Relaxed structures from a DFT study of Rh(acac)(cod) adsorbed on Rh(111) precovered with 10.2 Si per nm²

They can include metastable forms and reference structures, such as a clean host or a free molecule. Learned potentials proposed many of the starting structures, and made any amorphous part.

A slab (Rh100Si16), relaxed in rev-vdW-DF2 with the first 50 atoms held:
116
Lattice="13.4753 0 0 -6.7377 11.67 0 0 0 22.5" pbc="T T F"
Rh 0 1.556 6
Rh 2.695 1.556 6
Rh 5.39 1.556 6
Rh 8.085 1.556 6
Rh 10.78 1.556 6
Rh -1.347 3.89 6
Rh 1.348 3.89 6
Rh 4.043 3.89 6
Rh 6.738 3.89 6
Rh 9.433 3.89 6
Rh -2.695 6.224 6
Rh 0 6.224 6
Rh 2.695 6.224 6
Rh 5.39 6.224 6
Rh 8.085 6.224 6
Rh -4.043 8.558 6
Rh -1.347 8.558 6
Rh 1.348 8.558 6
Rh 4.043 8.558 6
Rh 6.738 8.558 6
Rh -5.39 10.892 6
Rh -2.695 10.892 6
Rh 0 10.892 6
Rh 2.695 10.892 6
Rh 5.39 10.892 6
Rh 1.348 0.778 8.2
Rh 4.043 0.778 8.2
Rh 6.738 0.778 8.2
Rh 9.433 0.778 8.2
Rh 12.128 0.778 8.2
Rh 0 3.112 8.2
Rh 2.695 3.112 8.2
Rh 5.39 3.112 8.2
Rh 8.085 3.112 8.2
Rh 10.78 3.112 8.2
Rh -1.347 5.446 8.2
Rh 1.348 5.446 8.2
Rh 4.043 5.446 8.2
Rh 6.738 5.446 8.2
Rh 9.433 5.446 8.2
Rh -2.695 7.78 8.2
Rh 0 7.78 8.2
Rh 2.695 7.78 8.2
Rh 5.39 7.78 8.2
Rh 8.085 7.78 8.2
Rh -4.043 10.114 8.2
Rh -1.347 10.114 8.2
Rh 1.348 10.114 8.2
Rh 4.043 10.114 8.2
Rh 6.738 10.114 8.2
Rh -0.001 0.003 10.349
Rh 9.434 2.336 10.345
Rh 2.698 4.672 10.348
Rh -1.348 6.993 10.35
Rh 8.084 9.335 10.349
Rh 5.386 0.004 10.356
Rh 8.083 0.002 10.363
Rh 10.781 0.002 10.36
Rh -1.346 2.339 10.383
Rh 1.343 2.333 10.36
Rh 4.039 2.336 10.351
Rh 6.725 2.328 10.371
Rh -0.007 4.662 10.377
Rh 5.382 4.67 10.391
Rh 8.078 4.668 10.352
Rh 10.777 4.657 10.381
Rh -4.044 7.003 10.367
Rh 1.349 7.001 10.361
Rh 4.046 6.998 10.379
Rh 6.736 6.996 10.382
Rh -2.694 9.336 10.368
Rh -0.001 9.337 10.358
Rh 2.693 9.336 10.35
Rh 5.388 9.332 10.354
Rh -4.055 11.663 10.365
Rh 0.006 1.53 12.599
Rh 5.357 1.547 12.58
Rh 8.107 1.57 12.632
Rh 10.754 1.567 12.613
Rh 1.379 3.902 12.61
Rh 4.011 3.875 12.582
Rh 6.759 3.889 12.649
Rh 9.391 3.869 12.568
Rh -0.017 6.248 12.609
Rh 2.687 6.21 12.621
Rh 8.106 6.201 12.62
Rh -2.683 6.251 12.615
Rh -1.348 8.54 12.613
Rh -4.06 8.587 12.619
Rh 1.356 8.581 12.615
Rh 4.013 8.581 12.59
Rh 6.761 8.588 12.622
Rh -5.422 10.877 12.579
Rh -2.679 10.915 12.646
Rh -0.028 10.915 12.623
Rh 2.687 10.879 12.619
Rh 5.406 10.906 12.629
Rh 2.719 1.566 12.653
Rh 5.398 6.216 12.823
Rh -1.366 3.91 12.85
Si 6.656 2.215 14.403
Si 10.448 4.7 14.443
Si 5.378 9.344 14.446
Si -4.162 11.573 14.406
Si 12.17 2.103 14.498
Si 1.371 2.352 14.451
Si 5.265 4.419 14.458
Si 0.212 4.78 14.498
Si -3.963 7.092 14.495
Si 1.317 7.078 14.493
Si 6.948 7.126 14.495
Si 3.878 7.154 14.5
Si -2.64 9.347 14.483
Si -0.01 9.359 14.477
Si 4.009 11.644 14.484
Si 1.356 11.657 14.482

A slab (Rh100Si16), relaxed in rev-vdW-DF2 with the first 50 atoms held:
116
Lattice="13.4753 0 0 -6.7377 11.67 0 0 0 22.5" pbc="T T F"
Rh 0 1.556 6
Rh 2.695 1.556 6
Rh 5.39 1.556 6
Rh 8.085 1.556 6
Rh 10.78 1.556 6
Rh -1.347 3.89 6
Rh 1.348 3.89 6
Rh 4.043 3.89 6
Rh 6.738 3.89 6
Rh 9.433 3.89 6
Rh -2.695 6.224 6
Rh 0 6.224 6
Rh 2.695 6.224 6
Rh 5.39 6.224 6
Rh 8.085 6.224 6
Rh -4.043 8.558 6
Rh -1.347 8.558 6
Rh 1.348 8.558 6
Rh 4.043 8.558 6
Rh 6.738 8.558 6
Rh -5.39 10.892 6
Rh -2.695 10.892 6
Rh 0 10.892 6
Rh 2.695 10.892 6
Rh 5.39 10.892 6
Rh 1.348 0.778 8.2
Rh 4.043 0.778 8.2
Rh 6.738 0.778 8.2
Rh 9.433 0.778 8.2
Rh 12.128 0.778 8.2
Rh 0 3.112 8.2
Rh 2.695 3.112 8.2
Rh 5.39 3.112 8.2
Rh 8.085 3.112 8.2
Rh 10.78 3.112 8.2
Rh -1.347 5.446 8.2
Rh 1.348 5.446 8.2
Rh 4.043 5.446 8.2
Rh 6.738 5.446 8.2
Rh 9.433 5.446 8.2
Rh -2.695 7.78 8.2
Rh 0 7.78 8.2
Rh 2.695 7.78 8.2
Rh 5.39 7.78 8.2
Rh 8.085 7.78 8.2
Rh -4.043 10.114 8.2
Rh -1.347 10.114 8.2
Rh 1.348 10.114 8.2
Rh 4.043 10.114 8.2
Rh 6.738 10.114 8.2
Rh 4.04 2.33 10.342
Rh 12.127 2.329 10.343
Rh 0.003 0.002 10.367
Rh 2.691 0.002 10.366
Rh 5.387 0.002 10.361
Rh 8.084 -0.001 10.354
Rh 10.782 0.001 10.361
Rh 1.346 2.323 10.354
Rh 6.74 2.333 10.363
Rh 9.428 2.332 10.362
Rh -0.004 4.67 10.382
Rh 2.699 4.671 10.383
Rh 5.387 4.657 10.359
Rh 8.085 4.653 10.362
Rh 10.781 4.657 10.361
Rh -4.047 7.01 10.367
Rh -1.356 7.009 10.365
Rh 1.347 7.011 10.358
Rh 4.05 7.01 10.368
Rh 6.742 7.01 10.365
Rh -5.392 9.345 10.364
Rh -2.696 9.341 10.362
Rh 0.006 9.343 10.354
Rh 2.687 9.343 10.354
Rh 5.388 9.341 10.361
Rh 8.078 1.529 12.606
Rh -0.029 1.59 12.609
Rh 2.711 1.589 12.608
Rh 5.363 1.579 12.616
Rh 10.794 1.578 12.621
Rh -1.374 3.887 12.602
Rh 4.056 3.887 12.603
Rh -2.681 6.226 12.618
Rh 0.002 6.225 12.642
Rh 2.68 6.224 12.643
Rh 5.365 6.226 12.611
Rh 8.079 6.234 12.611
Rh -1.366 8.562 12.623
Rh 1.341 8.551 12.644
Rh 4.048 8.562 12.631
Rh -2.706 10.885 12.626
Rh 0.005 10.903 12.616
Rh 2.677 10.903 12.614
Rh 5.389 10.885 12.624
Rh 1.341 3.906 12.663
Rh 6.713 3.915 12.667
Rh 9.444 3.915 12.659
Rh -4.049 8.552 12.667
Rh 6.731 8.551 12.666
Rh -5.396 10.864 12.673
Si 2.741 0.039 14.448
Si 13.419 0.038 14.446
Si 6.729 2.297 14.447
Si 9.426 2.303 14.446
Si 1.341 2.361 14.436
Si -1.4 5.338 14.441
Si 4.085 5.342 14.439
Si 5.412 0.009 14.477
Si 10.75 0.005 14.476
Si 8.086 4.761 14.455
Si 1.34 5.477 14.481
Si 8.076 7.723 14.482
Si -2.617 7.771 14.477
Si 5.301 7.762 14.477
Si -0.046 9.344 14.457
Si 2.726 9.348 14.46

A slab (Rh100Si16), relaxed in rev-vdW-DF2 with the first 50 atoms held:
116
Lattice="13.4753 0 0 -6.7377 11.67 0 0 0 22.5" pbc="T T F"
Rh 0 1.556 6
Rh 2.695 1.556 6
Rh 5.39 1.556 6
Rh 8.085 1.556 6
Rh 10.78 1.556 6
Rh -1.347 3.89 6
Rh 1.348 3.89 6
Rh 4.043 3.89 6
Rh 6.738 3.89 6
Rh 9.433 3.89 6
Rh -2.695 6.224 6
Rh 0 6.224 6
Rh 2.695 6.224 6
Rh 5.39 6.224 6
Rh 8.085 6.224 6
Rh -4.043 8.558 6
Rh -1.347 8.558 6
Rh 1.348 8.558 6
Rh 4.043 8.558 6
Rh 6.738 8.558 6
Rh -5.39 10.892 6
Rh -2.695 10.892 6
Rh 0 10.892 6
Rh 2.695 10.892 6
Rh 5.39 10.892 6
Rh 1.348 0.778 8.2
Rh 4.043 0.778 8.2
Rh 6.738 0.778 8.2
Rh 9.433 0.778 8.2
Rh 12.128 0.778 8.2
Rh 0 3.112 8.2
Rh 2.695 3.112 8.2
Rh 5.39 3.112 8.2
Rh 8.085 3.112 8.2
Rh 10.78 3.112 8.2
Rh -1.347 5.446 8.2
Rh 1.348 5.446 8.2
Rh 4.043 5.446 8.2
Rh 6.738 5.446 8.2
Rh 9.433 5.446 8.2
Rh -2.695 7.78 8.2
Rh 0 7.78 8.2
Rh 2.695 7.78 8.2
Rh 5.39 7.78 8.2
Rh 8.085 7.78 8.2
Rh -4.043 10.114 8.2
Rh -1.347 10.114 8.2
Rh 1.348 10.114 8.2
Rh 4.043 10.114 8.2
Rh 6.738 10.114 8.2
Rh 4.041 2.335 10.349
Rh 5.391 9.335 10.348
Rh 0.001 0.002 10.364
Rh 2.692 0.002 10.352
Rh 8.081 0.003 10.354
Rh 10.776 0.003 10.359
Rh -1.349 2.342 10.35
Rh 1.357 2.33 10.374
Rh 6.741 2.335 10.358
Rh 9.432 2.337 10.378
Rh -2.693 4.663 10.392
Rh 0.004 4.665 10.35
Rh 2.704 4.662 10.373
Rh 5.388 4.67 10.352
Rh 8.088 4.669 10.374
Rh -4.033 6.997 10.358
Rh -1.342 7.002 10.392
Rh 1.34 6.999 10.35
Rh 4.042 7 10.364
Rh 6.736 6.999 10.357
Rh -5.388 9.339 10.357
Rh -2.695 9.333 10.373
Rh -0.003 9.335 10.377
Rh 2.691 9.338 10.359
Rh -1.346 11.667 10.358
Rh 8.077 1.536 12.608
Rh -0.028 1.582 12.634
Rh 2.712 1.552 12.581
Rh 5.354 1.577 12.646
Rh 10.799 1.566 12.616
Rh -1.326 3.881 12.581
Rh 4.055 3.878 12.581
Rh 6.69 3.905 12.621
Rh 0.019 6.21 12.581
Rh 2.659 6.235 12.634
Rh 5.369 6.208 12.624
Rh 8.085 6.254 12.612
Rh -4.069 8.544 12.612
Rh 1.348 8.537 12.616
Rh 4.054 8.571 12.608
Rh 6.706 8.576 12.607
Rh -5.387 10.919 12.624
Rh -2.732 10.926 12.62
Rh 0.013 10.909 12.608
Rh 2.673 10.905 12.622
Rh 5.385 10.876 12.608
Rh 1.315 3.909 12.683
Rh -2.719 6.239 12.657
Rh 9.42 3.905 12.774
Rh -1.367 8.562 12.769
Si 1.438 2.248 14.409
Si 2.816 4.633 14.409
Si 13.436 0.014 14.478
Si 9.414 2.137 14.501
Si 6.731 2.355 14.455
Si -2.484 4.615 14.46
Si 7.9 4.791 14.493
Si -1.195 6.85 14.46
Si 4.011 7.029 14.478
Si 6.672 7.062 14.477
Si 2.748 9.337 14.481
Si -2.892 9.432 14.492
Si 0.16 9.449 14.5
Si 8.001 9.363 14.476
Si 4.068 11.624 14.481
Si -1.37 11.666 14.454

A slab (Rh100Si16), relaxed in rev-vdW-DF2 with the first 50 atoms held:
116
Lattice="13.4753 0 0 -6.7377 11.67 0 0 0 22.5" pbc="T T F"
Rh 0 1.556 6
Rh 2.695 1.556 6
Rh 5.39 1.556 6
Rh 8.085 1.556 6
Rh 10.78 1.556 6
Rh -1.347 3.89 6
Rh 1.348 3.89 6
Rh 4.043 3.89 6
Rh 6.738 3.89 6
Rh 9.433 3.89 6
Rh -2.695 6.224 6
Rh 0 6.224 6
Rh 2.695 6.224 6
Rh 5.39 6.224 6
Rh 8.085 6.224 6
Rh -4.043 8.558 6
Rh -1.347 8.558 6
Rh 1.348 8.558 6
Rh 4.043 8.558 6
Rh 6.738 8.558 6
Rh -5.39 10.892 6
Rh -2.695 10.892 6
Rh 0 10.892 6
Rh 2.695 10.892 6
Rh 5.39 10.892 6
Rh 1.348 0.778 8.2
Rh 4.043 0.778 8.2
Rh 6.738 0.778 8.2
Rh 9.433 0.778 8.2
Rh 12.128 0.778 8.2
Rh 0 3.112 8.2
Rh 2.695 3.112 8.2
Rh 5.39 3.112 8.2
Rh 8.085 3.112 8.2
Rh 10.78 3.112 8.2
Rh -1.347 5.446 8.2
Rh 1.348 5.446 8.2
Rh 4.043 5.446 8.2
Rh 6.738 5.446 8.2
Rh 9.433 5.446 8.2
Rh -2.695 7.78 8.2
Rh 0 7.78 8.2
Rh 2.695 7.78 8.2
Rh 5.39 7.78 8.2
Rh 8.085 7.78 8.2
Rh -4.043 10.114 8.2
Rh -1.347 10.114 8.2
Rh 1.348 10.114 8.2
Rh 4.043 10.114 8.2
Rh 6.738 10.114 8.2
Rh 4.041 2.328 10.342
Rh 2.694 9.345 10.343
Rh 0.004 0.003 10.367
Rh 2.694 0.004 10.362
Rh 5.394 0.002 10.366
Rh 10.781 0.001 10.361
Rh 1.346 2.325 10.359
Rh 6.743 2.334 10.364
Rh 9.43 2.334 10.377
Rh 12.122 2.335 10.35
Rh 10.782 4.649 10.365
Rh -0.002 4.661 10.363
Rh 2.698 4.668 10.385
Rh 5.386 4.656 10.362
Rh 8.091 4.652 10.366
Rh -4.043 7.006 10.357
Rh -1.349 7.013 10.366
Rh 1.339 7.007 10.373
Rh 4.051 7.006 10.363
Rh 6.738 7.011 10.363
Rh -5.393 9.345 10.366
Rh -2.7 9.342 10.361
Rh 0.002 9.342 10.361
Rh 5.39 9.343 10.357
Rh 1.344 11.668 10.353
Rh 8.07 1.524 12.595
Rh -0.027 1.587 12.621
Rh 2.712 1.59 12.601
Rh 5.36 1.578 12.626
Rh 10.791 1.564 12.62
Rh -1.337 3.885 12.59
Rh 4.057 3.886 12.607
Rh -2.692 6.24 12.574
Rh 0.007 6.231 12.641
Rh 2.691 6.219 12.635
Rh 5.365 6.23 12.621
Rh 8.068 6.243 12.573
Rh 4.048 8.567 12.591
Rh -2.695 10.881 12.623
Rh 0.005 10.884 12.601
Rh 2.668 10.897 12.617
Rh 5.394 10.887 12.625
Rh 1.327 3.913 12.676
Rh 6.714 3.913 12.661
Rh -4.046 8.559 12.667
Rh -1.358 8.562 12.653
Rh 1.331 8.578 12.658
Rh 6.731 8.555 12.692
Rh -5.389 10.866 12.664
Rh 9.44 3.915 12.801
Si 2.755 0.034 14.439
Si 1.355 2.344 14.441
Si 6.717 2.303 14.45
Si -2.417 4.8 14.434
Si 4.059 5.346 14.443
Si 2.742 9.322 14.447
Si -1.264 11.608 14.424
Si 13.441 0.021 14.45
Si 9.379 2.155 14.49
Si 7.94 4.865 14.487
Si 1.36 5.47 14.494
Si -2.676 7.68 14.468
Si 8.07 7.697 14.479
Si 0.038 7.81 14.493
Si 5.243 7.784 14.476
Si 4.028 11.647 14.479

A slab (C13H19O2Rh101Si16), relaxed in rev-vdW-DF2 with the first 50 atoms held:
151
Lattice="13.4753 0 0 -6.7377 11.67 0 0 0 27.5" pbc="T T F"
Rh 0 1.556 6
Rh 2.695 1.556 6
Rh 5.39 1.556 6
Rh 8.085 1.556 6
Rh 10.78 1.556 6
Rh -1.347 3.89 6
Rh 1.348 3.89 6
Rh 4.043 3.89 6
Rh 6.738 3.89 6
Rh 9.433 3.89 6
Rh -2.695 6.224 6
Rh 0 6.224 6
Rh 2.695 6.224 6
Rh 5.39 6.224 6
Rh 8.085 6.224 6
Rh -4.043 8.558 6
Rh -1.347 8.558 6
Rh 1.348 8.558 6
Rh 4.043 8.558 6
Rh 6.738 8.558 6
Rh -5.39 10.892 6
Rh -2.695 10.892 6
Rh 0 10.892 6
Rh 2.695 10.892 6
Rh 5.39 10.892 6
Rh 1.348 0.778 8.2
Rh 4.043 0.778 8.2
Rh 6.738 0.778 8.2
Rh 9.433 0.778 8.2
Rh 12.128 0.778 8.2
Rh 0 3.112 8.2
Rh 2.695 3.112 8.2
Rh 5.39 3.112 8.2
Rh 8.085 3.112 8.2
Rh 10.78 3.112 8.2
Rh -1.347 5.446 8.2
Rh 1.348 5.446 8.2
Rh 4.043 5.446 8.2
Rh 6.738 5.446 8.2
Rh 9.433 5.446 8.2
Rh -2.695 7.78 8.2
Rh 0 7.78 8.2
Rh 2.695 7.78 8.2
Rh 5.39 7.78 8.2
Rh 8.085 7.78 8.2
Rh -4.043 10.114 8.2
Rh -1.347 10.114 8.2
Rh 1.348 10.114 8.2
Rh 4.043 10.114 8.2
Rh 6.738 10.114 8.2
Rh 4.048 2.332 10.329
Rh 5.386 4.649 10.35
Rh 8.083 4.646 10.346
Rh 0.001 -0.001 10.399
Rh 1.333 2.317 10.356
Rh 6.741 2.333 10.357
Rh 9.432 2.328 10.363
Rh 12.126 2.324 10.354
Rh -2.688 4.655 10.364
Rh -0.006 4.673 10.381
Rh 2.696 4.671 10.384
Rh -4.043 7.014 10.361
Rh -1.358 7.011 10.365
Rh 1.347 7.011 10.355
Rh 4.05 7.015 10.361
Rh 6.739 7.015 10.352
Rh -5.394 9.344 10.37
Rh -2.699 9.348 10.378
Rh 0.004 9.344 10.351
Rh 2.688 9.347 10.362
Rh 5.385 9.357 10.395
Rh -4.048 11.668 10.368
Rh -1.353 11.666 10.368
Rh 1.358 11.666 10.364
Rh 4.049 11.668 10.386
Rh 8.059 1.531 12.587
Rh -0.019 1.574 12.616
Rh 2.716 1.592 12.553
Rh 5.359 1.582 12.605
Rh -1.368 3.884 12.605
Rh 1.345 3.933 12.644
Rh 4.057 3.886 12.597
Rh 9.439 3.924 12.628
Rh -2.68 6.227 12.624
Rh -0.002 6.233 12.636
Rh 2.685 6.233 12.644
Rh 5.367 6.216 12.565
Rh 8.08 6.221 12.55
Rh -1.37 8.562 12.62
Rh 1.337 8.55 12.632
Rh 4.048 8.561 12.637
Rh 0.005 10.898 12.601
Rh 10.801 1.588 12.652
Rh 6.711 3.914 12.675
Rh -4.055 8.543 12.693
Rh 6.736 8.534 12.674
Rh -5.4 10.872 12.677
Rh -2.716 10.887 12.694
Rh 2.675 10.906 12.666
Rh 5.423 10.89 12.791
Si 1.352 2.412 14.34
Si 10.732 0.042 14.447
Si 2.706 0.13 14.425
Si 9.368 2.359 14.401
Si 8.091 4.797 14.44
Si -1.395 5.336 14.442
Si 4.097 5.34 14.429
Si 5.281 7.676 14.443
Si 5.469 0.004 14.46
Si 6.71 2.298 14.452
Si 1.339 5.484 14.471
Si 8.071 7.613 14.471
Si -2.617 7.778 14.488
Si -0.048 9.33 14.454
Si 2.683 9.301 14.461
Si 6.887 11.151 14.674
O 12.89 0.619 15.739
O 7.002 9.886 15.844
C 11.602 0.176 16.247
Rh 1.756 1.223 16.272
H 3.769 3.02 16.287
H 11.072 2.237 16.658
C 6.045 9.701 16.803
C 4.989 10.537 16.95
C 3.308 2.465 17.113
H 1.681 3.862 17.06
H 6.53 7.632 17.145
C 11.063 1.26 17.162
H -4.127 10.391 17.193
H -1.973 11.41 17.167
H 10.032 1.033 17.472
H 5.314 1.927 17.626
C 2.059 2.963 17.563
C 6.341 8.555 17.715
H 4.238 10.299 17.705
C -4.024 11.354 17.703
C 4.122 0.156 17.959
C 4.297 1.694 17.98
H 11.698 1.32 18.063
H -6.096 11.357 18.199
C 1.591 0.219 18.317
H 7.256 8.77 18.293
H 5.512 8.386 18.413
H 0.351 2.889 18.82
C 1.433 2.696 18.91
H -2.245 11.392 18.908
H 4.239 2.075 19.012
C 1.647 1.257 19.419
H 1.805 3.423 19.66
H 2.608 1.178 19.948
H 0.868 1.021 20.162

A slab (C13H19O2Rh101Si16), relaxed in rev-vdW-DF2 with the first 50 atoms held:
151
Lattice="13.4753 0 0 -6.7377 11.67 0 0 0 27.5" pbc="T T F"
Rh 0 1.556 6
Rh 2.695 1.556 6
Rh 5.39 1.556 6
Rh 8.085 1.556 6
Rh 10.78 1.556 6
Rh -1.347 3.89 6
Rh 1.348 3.89 6
Rh 4.043 3.89 6
Rh 6.738 3.89 6
Rh 9.433 3.89 6
Rh -2.695 6.224 6
Rh 0 6.224 6
Rh 2.695 6.224 6
Rh 5.39 6.224 6
Rh 8.085 6.224 6
Rh -4.043 8.558 6
Rh -1.347 8.558 6
Rh 1.348 8.558 6
Rh 4.043 8.558 6
Rh 6.738 8.558 6
Rh -5.39 10.892 6
Rh -2.695 10.892 6
Rh 0 10.892 6
Rh 2.695 10.892 6
Rh 5.39 10.892 6
Rh 1.348 0.778 8.2
Rh 4.043 0.778 8.2
Rh 6.738 0.778 8.2
Rh 9.433 0.778 8.2
Rh 12.128 0.778 8.2
Rh 0 3.112 8.2
Rh 2.695 3.112 8.2
Rh 5.39 3.112 8.2
Rh 8.085 3.112 8.2
Rh 10.78 3.112 8.2
Rh -1.347 5.446 8.2
Rh 1.348 5.446 8.2
Rh 4.043 5.446 8.2
Rh 6.738 5.446 8.2
Rh 9.433 5.446 8.2
Rh -2.695 7.78 8.2
Rh 0 7.78 8.2
Rh 2.695 7.78 8.2
Rh 5.39 7.78 8.2
Rh 8.085 7.78 8.2
Rh -4.043 10.114 8.2
Rh -1.347 10.114 8.2
Rh 1.348 10.114 8.2
Rh 4.043 10.114 8.2
Rh 6.738 10.114 8.2
Rh 1.345 2.322 10.341
Rh 4.033 2.326 10.34
Rh 12.127 2.32 10.332
Rh 6.747 7.009 10.348
Rh 5.388 9.344 10.334
Rh 2.695 0.004 10.377
Rh 10.775 0 10.355
Rh 6.742 2.337 10.366
Rh 9.425 2.334 10.363
Rh 8.084 4.65 10.354
Rh -2.702 4.693 10.376
Rh -0.012 4.676 10.355
Rh 2.703 4.67 10.369
Rh 5.391 4.654 10.361
Rh -4.018 6.997 10.409
Rh -1.358 7.014 10.409
Rh 1.338 7.009 10.377
Rh 4.044 7.001 10.363
Rh -5.372 9.328 10.378
Rh -2.692 9.335 10.388
Rh -0.005 9.337 10.388
Rh 2.68 9.34 10.352
Rh -6.732 11.662 10.353
Rh -1.353 11.668 10.372
Rh 1.335 11.665 10.371
Rh -1.396 3.857 12.494
Rh 8.073 1.544 12.621
Rh -0.045 1.577 12.576
Rh 5.35 1.607 12.592
Rh 10.778 1.574 12.622
Rh 1.325 3.909 12.583
Rh 4.052 3.893 12.595
Rh 9.438 3.908 12.638
Rh -0.016 6.224 12.649
Rh 5.381 6.234 12.593
Rh 8.086 6.236 12.563
Rh 4.069 8.563 12.566
Rh 6.723 8.56 12.613
Rh -5.395 10.869 12.649
Rh 2.676 10.912 12.603
Rh 5.386 10.884 12.611
Rh 2.686 1.632 12.655
Rh 6.719 3.934 12.702
Rh 2.705 6.232 12.66
Rh -4.068 8.541 12.685
Rh 1.366 8.543 12.68
Rh -1.396 8.57 12.727
Rh -2.727 10.892 12.652
Rh -0.009 10.937 12.666
Rh -2.683 6.183 13.134
Si 13.435 0.013 14.42
Si 2.685 0.094 14.447
Si 1.159 2.438 14.419
Si 4.184 5.337 14.433
Si 1.425 5.489 14.42
Si 7.99 7.707 14.429
Si 2.853 9.336 14.422
Si 0.052 9.395 14.393
Si 10.76 0.006 14.472
Si 5.357 0.13 14.463
Si 6.719 2.327 14.456
Si 9.427 2.324 14.455
Si 8.193 4.844 14.461
Si -1.098 4.943 14.461
Si 5.297 7.791 14.459
Si -2.193 7.732 14.745
O -3.215 8.582 15.824
O -0.93 7.499 15.881
Rh 0.495 4.093 16.021
C -0.367 8.783 16.245
H 12.106 2.098 16.536
H 1.559 7.863 16.65
H 3.05 3.147 16.707
C -2.719 9.39 16.809
C -1.392 9.612 16.948
H -4.514 10.533 17.039
H 0.492 0.732 17.057
C 0.852 8.56 17.122
C -0.635 2.514 17.237
H 2.569 5.394 17.291
H 1.374 9.51 17.309
C 2.188 3.305 17.363
H -1.814 4.275 17.484
C 1.893 4.63 17.688
C -3.789 9.98 17.661
H -1.049 10.33 17.696
C 0.352 1.526 17.807
C -0.898 3.763 17.792
H 2.487 1.31 18.051
H 0.525 8.145 18.09
C 1.738 2.107 18.179
H -4.346 9.176 18.17
H -3.367 10.657 18.414
H 0.729 6.126 18.632
H -0.094 1.03 18.692
C 1.026 5.088 18.836
C -0.247 4.251 19.071
H 1.763 2.38 19.247
H -0.971 4.868 19.624
H -0.025 3.387 19.715
H 1.634 5.122 19.763

A slab (C13H19O2Rh101Si16), relaxed in rev-vdW-DF2 with the first 50 atoms held:
151
Lattice="13.4753 0 0 -6.7377 11.67 0 0 0 27.5" pbc="T T F"
Rh 0 1.556 6
Rh 2.695 1.556 6
Rh 5.39 1.556 6
Rh 8.085 1.556 6
Rh 10.78 1.556 6
Rh -1.347 3.89 6
Rh 1.348 3.89 6
Rh 4.043 3.89 6
Rh 6.738 3.89 6
Rh 9.433 3.89 6
Rh -2.695 6.224 6
Rh 0 6.224 6
Rh 2.695 6.224 6
Rh 5.39 6.224 6
Rh 8.085 6.224 6
Rh -4.043 8.558 6
Rh -1.347 8.558 6
Rh 1.348 8.558 6
Rh 4.043 8.558 6
Rh 6.738 8.558 6
Rh -5.39 10.892 6
Rh -2.695 10.892 6
Rh 0 10.892 6
Rh 2.695 10.892 6
Rh 5.39 10.892 6
Rh 1.348 0.778 8.2
Rh 4.043 0.778 8.2
Rh 6.738 0.778 8.2
Rh 9.433 0.778 8.2
Rh 12.128 0.778 8.2
Rh 0 3.112 8.2
Rh 2.695 3.112 8.2
Rh 5.39 3.112 8.2
Rh 8.085 3.112 8.2
Rh 10.78 3.112 8.2
Rh -1.347 5.446 8.2
Rh 1.348 5.446 8.2
Rh 4.043 5.446 8.2
Rh 6.738 5.446 8.2
Rh 9.433 5.446 8.2
Rh -2.695 7.78 8.2
Rh 0 7.78 8.2
Rh 2.695 7.78 8.2
Rh 5.39 7.78 8.2
Rh 8.085 7.78 8.2
Rh -4.043 10.114 8.2
Rh -1.347 10.114 8.2
Rh 1.348 10.114 8.2
Rh 4.043 10.114 8.2
Rh 6.738 10.114 8.2
Rh 4.036 2.328 10.339
Rh 2.683 9.349 10.335
Rh 1.348 11.665 10.343
Rh 0.005 0.001 10.363
Rh 2.691 -0.001 10.366
Rh 5.384 0.003 10.356
Rh 10.784 0.006 10.358
Rh -1.351 2.341 10.356
Rh 1.345 2.324 10.357
Rh 6.743 2.339 10.356
Rh 9.431 2.344 10.391
Rh 0 4.675 10.376
Rh 2.699 4.668 10.373
Rh 5.387 4.662 10.365
Rh 8.096 4.657 10.367
Rh 10.775 4.666 10.388
Rh -1.362 7.011 10.365
Rh 1.324 7 10.361
Rh 4.055 7.004 10.356
Rh 6.739 7.007 10.381
Rh 9.434 6.997 10.394
Rh -2.707 9.334 10.379
Rh 0.001 9.347 10.352
Rh 5.407 9.332 10.368
Rh 8.081 9.338 10.389
Rh 4.04 8.565 12.539
Rh 8.075 1.519 12.575
Rh 10.806 1.546 12.616
Rh -0.018 1.576 12.63
Rh 2.714 1.588 12.613
Rh 5.36 1.588 12.596
Rh -1.3 3.863 12.569
Rh 4.043 3.884 12.597
Rh 6.679 3.894 12.633
Rh 0.011 6.229 12.623
Rh 2.672 6.224 12.603
Rh 8.053 6.228 12.589
Rh -1.323 8.579 12.618
Rh 1.368 8.552 12.617
Rh -2.697 10.897 12.627
Rh 0.016 10.91 12.614
Rh 2.684 10.902 12.62
Rh 5.396 10.882 12.612
Rh 1.344 3.911 12.669
Rh 5.343 6.226 12.673
Rh -2.665 6.297 12.694
Rh -4.042 8.59 12.731
Rh -5.393 10.877 12.659
Rh 6.7 8.569 12.841
Rh 9.457 3.876 12.868
Si -2.393 4.746 14.312
Si 5.423 0.057 14.447
Si 6.731 2.296 14.443
Si 1.353 2.366 14.445
Si 7.912 4.755 14.37
Si 3.944 5.338 14.432
Si 8.139 7.631 14.39
Si 0.052 9.344 14.429
Si 2.778 9.305 14.447
Si 2.74 0.021 14.455
Si 13.43 0.001 14.46
Si 9.355 2.057 14.495
Si 1.284 5.537 14.451
Si 5.098 7.834 14.493
Si -2.527 7.908 14.475
Si 4.047 11.622 14.491
O 8.338 6.932 15.94
O -2.35 4.855 15.961
C 8.012 5.457 16.195
H 5.894 5.992 16.306
H -1.665 10.108 16.419
Rh -3.392 8.067 16.638
C 6.651 5.441 16.88
H 6.305 4.403 17
C 10.312 4.487 16.99
C 8.998 4.785 17.097
H -0.741 8.021 17.06
C -2.123 9.641 17.3
H -4.788 11.018 17.434
H 11.461 2.799 17.599
C -1.574 8.393 17.671
H 7.723 8.86 17.654
H 6.731 5.906 17.877
H -2.59 11.651 17.857
C 11.069 3.733 18.035
H 8.546 4.412 18.021
C -4.767 9.01 18.113
C -2.809 10.635 18.223
C -4.339 10.447 18.264
H -1.535 4.319 18.368
H 8.743 6.968 18.711
C -4.187 7.917 18.746
H 10.44 3.488 18.899
H -1.498 6.678 18.918
C -1.672 7.76 19.036
H -2.374 10.57 19.233
H -4.756 10.877 19.195
C -3.036 7.981 19.726
H -0.85 8.13 19.681
H -3.046 8.942 20.258
H -3.175 7.203 20.493
